Relaxed structures: Pnma SrRuO3(010) on Pm-3m VRh3(100)

1 cell of SrRuO3(010) on 2 of VRh3(100), with [001] along [011]; the film is strained by −3.6% and −4.3% in the plane and +4.3% along its normal. The learned potential PET-MAD placed the film on the substrate, for up to three pairs of terminations. DFT then relaxed up to 6 Å on each side of the interface, with the rest of the substrate held and the rest of the film rigid, and the same atoms of each slab alone.

The interface (18 O, 24 Rh, 6 Ru, 6 Sr and 8 V atoms), relaxed in r2SCAN+rVV10:
62
Lattice="3.7693 3.7693 0 -3.7693 3.7693 0 0 0 38.4" pbc="T T F"
Rh 0.001 1.886 6.591
Rh -1.882 3.769 6.591
Rh 1.887 3.769 6.591
Rh 0.001 5.655 6.591
V -3.766 3.771 8.279
V 0.004 3.771 8.279
Rh 1.881 1.884 8.367
Rh 1.881 5.654 8.367
Rh -0.001 1.884 10.249
Rh -1.887 3.769 10.248
Rh 1.882 3.769 10.248
Rh -0.001 5.654 10.249
V 0 0 12.089
Rh -1.885 1.885 12.089
Rh 1.885 1.885 12.089
V 0 3.769 12.089
Rh 0 1.885 13.974
Rh -1.885 3.769 13.974
Rh 1.885 3.769 13.974
Rh 0 5.654 13.974
Rh -1.828 1.891 15.841
Rh 1.842 1.893 15.839
V 0.01 3.812 15.831
V 0.013 7.517 15.815
Rh 0.026 5.669 17.563
Rh -1.855 3.806 17.728
Rh 1.914 3.764 17.729
Rh 0.017 1.894 17.804
Rh 1.701 5.68 19.532
V 0.012 3.63 19.605
Rh -1.574 5.681 19.611
V -0.001 0.206 19.663
O -0.008 3.295 21.396
O -0.007 0.565 21.467
Ru -1.916 3.743 21.485
Ru 1.85 3.874 21.49
O -1.37 5.693 21.594
O 1.56 5.696 22.063
Sr -0.112 1.967 23.674
O 1.762 3.654 23.797
O -1.838 3.968 23.794
Sr -0.113 5.755 23.787
O -0.016 0.467 25.641
O 1.459 5.693 25.653
Ru -1.905 3.807 25.782
Ru 1.875 3.81 25.785
O -0.015 3.402 25.921
O -1.5 5.692 25.992
Sr 0.105 1.846 27.846
O -2.098 3.608 27.846
O 2.087 4.024 27.846
Sr 0.08 5.59 27.846
O 0.009 3.582 29.658
O -1.657 5.686 29.658
Ru -1.876 3.802 29.893
Ru 1.893 3.802 29.893
O 0.008 0.253 30.128
O 1.673 5.688 30.128
Sr -0.088 1.989 31.94
O 1.699 3.58 31.94
O -1.654 3.997 31.94
Sr -0.063 5.784 31.94

The strained slab of Pnma SrRuO3(010) alone (18 O, 6 Ru and 6 Sr atoms), relaxed in r2SCAN+rVV10:
30
Lattice="3.7693 3.7693 0 -3.7693 3.7693 0 0 0 24" pbc="T T F"
O 0.022 3.571 6.796
O -1.58 5.74 6.796
Ru 1.897 3.848 6.9
Ru -1.855 3.865 6.9
O 0.021 0.34 7.067
O 1.653 5.741 7.068
Sr -0.064 2.013 8.909
Sr -0.02 5.825 8.909
O 1.796 3.748 9.161
O -1.755 3.966 9.161
O 0.021 0.541 10.949
O 1.451 5.741 10.949
Ru -1.864 3.849 11.096
Ru 1.913 3.857 11.096
O 0.021 3.447 11.281
O -1.455 5.741 11.281
Sr 0.134 1.884 13.141
O -2.069 3.646 13.141
O 2.116 4.062 13.141
Sr 0.109 5.628 13.141
O 0.038 3.62 14.953
O -1.628 5.724 14.953
Ru -1.847 3.84 15.188
Ru 1.922 3.84 15.188
O 0.036 0.29 15.423
O 1.702 5.725 15.423
Sr -0.059 2.027 17.236
O 1.727 3.618 17.236
O -1.626 4.034 17.236
Sr -0.035 5.821 17.236

The interface (18 O, 24 Rh, 6 Ru, 6 Sr and 8 V atoms), relaxed in r2SCAN+rVV10:
62
Lattice="3.7693 3.7693 0 -3.7693 3.7693 0 0 0 40.32" pbc="T T F"
Rh 1.877 1.884 7.408
Rh 1.877 5.654 7.408
V -3.762 3.767 7.613
V 0.008 3.767 7.613
Rh -0.002 1.882 9.3
Rh -1.887 3.768 9.3
Rh 1.883 3.768 9.3
Rh -0.002 5.651 9.3
Rh 1.883 1.884 11.2
Rh 1.883 5.653 11.2
V -3.768 3.769 11.275
V 0.001 3.769 11.275
Rh 0 1.885 13.08
Rh -1.885 3.769 13.08
Rh 1.885 3.769 13.08
Rh 0 5.654 13.08
V 0 0 14.964
Rh -1.885 1.885 14.964
Rh 1.885 1.885 14.964
V 0 3.769 14.964
Rh 0.003 1.879 16.814
Rh -1.879 3.766 16.814
Rh 1.882 3.768 16.781
Rh 0.001 5.656 16.781
Rh 1.849 5.618 18.671
Rh -1.849 5.689 18.671
V -0.01 3.747 18.777
V -3.747 3.779 18.777
Rh 0.002 1.886 20.493
Rh -1.886 3.767 20.493
Rh 1.931 3.762 20.512
Rh 0.007 5.607 20.512
Ru 1.757 1.826 22.44
Ru -1.826 2.012 22.44
O 2.148 3.778 22.561
O -0.009 5.392 22.561
O -0.02 2.098 23.118
O -2.099 3.789 23.118
Sr -0.111 0.13 24.8
Sr -0.13 3.88 24.8
O 1.986 2.083 25.093
O 1.686 5.553 25.093
O -0.053 2.394 26.82
O -2.394 3.822 26.82
Ru -1.932 1.932 26.971
Ru 1.837 1.932 26.971
O 2.233 3.822 27.204
O -0.053 5.306 27.204
O 1.634 1.719 29.029
O -1.719 2.135 29.029
Sr 0.068 3.727 29.029
Sr 0.043 7.471 29.029
O 2.076 3.797 30.842
O -0.028 5.463 30.842
Ru -1.913 1.914 31.077
Ru 1.856 1.914 31.077
O -0.029 2.133 31.312
O -2.133 3.799 31.312
Sr -0.101 0.126 33.124
O 2.078 2.108 33.124
Sr -0.125 3.87 33.124
O 1.661 5.461 33.124
